Relaxed structures from a DFT study of the aqueous cleavage of the Si-Si bond of Si(SiH3)(OH)2-SiH3 (a cluster model of silicon) by OH⁻ with N(CH3)4⁺; 3 further explicit waters, its parts already together

They can include metastable forms and fragments. Learned potentials proposed many of the starting structures.

The reactants' complex (4 C, 27 H, 1 N, 6 O and 3 Si atoms, singlet), relaxed in B3LYP-D4 in a continuum of water:
41
pbc="F F F"
O -0.134 1.606 -1.179
Si -0.49 0.171 -1.955
O -1.224 -0.91 -1.013
Si -1.863 0.7 -3.816
Si 1.61 -0.607 -2.718
O -3.51 -2.02 -1.823
C 0.609 1.283 2.651
N 1.721 0.381 2.207
C 2.631 0.099 3.363
C 2.496 1.052 1.112
C 1.146 -0.906 1.696
O -0.055 -3.228 -0.469
O -2.167 2.514 0.415
O -2.521 -0.087 1.125
H -0.864 2.008 -0.644
H -2.639 -1.61 -1.553
H -3.164 1.296 -3.392
H -2.183 -0.499 -4.644
H -1.214 1.688 -4.728
H 2.509 -1.01 -1.6
H 2.336 0.421 -3.518
H 1.441 -1.799 -3.599
H -3.321 -2.473 -2.657
H -0.041 1.482 1.792
H 0.047 0.777 3.445
H 1.046 2.216 3.025
H 3.436 -0.56 3.019
H 3.042 1.049 3.724
H 2.048 -0.39 4.153
H 3.302 0.38 0.795
H 1.813 1.253 0.279
H 2.91 1.989 1.505
H 1.97 -1.549 1.367
H 0.48 -0.684 0.857
H 0.588 -1.383 2.509
H -0.494 -3.869 -1.046
H -0.495 -2.353 -0.68
H -2.934 2.826 -0.087
H -2.413 1.604 0.728
H -3.424 -0.426 1.037
H -2.03 -0.433 0.316

The products' complex (4 C, 27 H, 1 N, 6 O and 3 Si atoms, singlet), relaxed in B3LYP-D4 in a continuum of water:
41
pbc="F F F"
O 1.609 0.106 3.827
Si 0.648 -0.121 2.466
O 0.825 -1.629 1.987
Si -1.57 0.386 3.073
Si -0.628 3.812 0.738
O 1.08 1.025 1.348
C -1.883 -0.25 -1.329
N -0.647 -0.375 -2.168
C 0.1 0.924 -2.15
C 0.224 -1.46 -1.611
C -1.031 -0.711 -3.577
O 3.171 0.315 -0.299
O 2.859 -2.263 0.495
O -1.274 -3.033 1.235
H 1.713 1.021 4.129
H 3.564 -2.578 1.078
H -1.716 1.753 3.65
H -2.055 -0.568 4.113
H -2.521 0.294 1.931
H -1.518 2.644 0.551
H 0.508 3.748 -0.211
H -1.404 5.051 0.467
H -0.129 3.862 2.132
H -1.585 0 -0.306
H -2.51 0.544 -1.749
H -2.414 -1.21 -1.347
H 0.373 1.149 -1.114
H 0.999 0.816 -2.767
H -0.552 1.707 -2.554
H 1.136 -1.519 -2.215
H -0.328 -2.406 -1.656
H 0.467 -1.214 -0.573
H -1.583 -1.658 -3.572
H -0.115 -0.805 -4.174
H -1.66 0.097 -3.969
H 2.887 0.372 -1.224
H 1.832 0.812 0.742
H 2.077 -2.047 1.108
H 3.14 -0.654 -0.081
H -0.48 -2.493 1.534
H -1.61 -3.445 2.043

An intermediate (4 C, 27 H, 1 N, 6 O and 3 Si atoms, singlet), relaxed in B3LYP-D4 in a continuum of water:
41
pbc="F F F"
O -0.843 -0.074 -1.202
Si 0.651 -0.207 -1.98
O 0.728 1.54 -2.274
Si 0.603 -0.852 -4.259
Si 2.696 -0.14 -0.792
O 0.627 -2.087 -1.561
C -0.28 2.436 3.603
N -0.44 1.875 2.222
C 0.603 2.462 1.32
C -1.802 2.219 1.697
C -0.284 0.385 2.263
O -1.543 -3.54 -2.175
O -2.28 -2.232 0.196
O 0.343 -2.88 0.989
H -1.235 -0.878 -0.812
H -0.065 1.902 -2.699
H 0.647 0.261 -5.256
H -0.626 -1.642 -4.58
H 1.749 -1.751 -4.603
H 3.418 1.168 -0.769
H 3.666 -1.137 -1.34
H 2.501 -0.528 0.637
H 1.399 -2.555 -1.912
H -0.404 3.524 3.554
H -1.047 1.992 4.25
H 0.721 2.181 3.968
H 0.486 3.552 1.316
H 1.592 2.186 1.706
H 0.459 2.06 0.311
H -1.898 3.31 1.667
H -1.901 1.797 0.69
H -2.553 1.786 2.369
H -0.392 0 1.244
H -1.062 -0.029 2.915
H 0.712 0.149 2.656
H -1.92 -3.188 -2.994
H -0.713 -3.005 -2.023
H -1.449 -2.464 0.665
H -2.226 -2.764 -0.627
H 0.833 -2.269 1.559
H 0.527 -2.566 0.059

An intermediate (4 C, 27 H, 1 N, 6 O and 3 Si atoms, singlet), relaxed in B3LYP-D4 in a continuum of water:
41
pbc="F F F"
O 2.487 0.964 -2.765
Si 0.88 1.013 -2.406
O 0.271 -0.502 -2.207
Si -0.285 1.993 -4.184
Si -2.402 2.456 -0.307
O 0.736 1.909 -1.023
C -0.089 -0.258 1.715
N -1.139 -1.319 1.854
C -2.266 -0.796 2.693
C -0.547 -2.53 2.508
C -1.658 -1.688 0.497
O 1.935 -2.19 -0.875
O 3.795 -0.176 -0.629
O 2.678 1.751 0.902
H 3.084 0.569 -2.083
H 0.809 -1.157 -1.689
H 0.038 1.329 -5.477
H 0.056 3.436 -4.307
H -1.751 1.881 -3.96
H -3.186 3.631 -0.89
H -2.979 2.529 1.106
H -3.318 1.347 -0.82
H -0.225 2.117 -0.731
H 0.72 -0.646 1.088
H -0.543 0.62 1.241
H 0.286 -0.006 2.714
H -3.024 -1.582 2.786
H -1.869 -0.528 3.68
H -2.686 0.087 2.198
H 0.276 -2.896 1.883
H -0.176 -2.244 3.5
H -1.328 -3.294 2.597
H -0.827 -2.079 -0.098
H -2.072 -0.789 0.026
H -2.436 -2.45 0.619
H 2.67 -1.557 -0.69
H 1.617 -2.472 -0.005
H 4.754 -0.273 -0.53
H 3.505 0.493 0.046
H 2.291 1.463 1.743
H 1.914 1.848 0.281
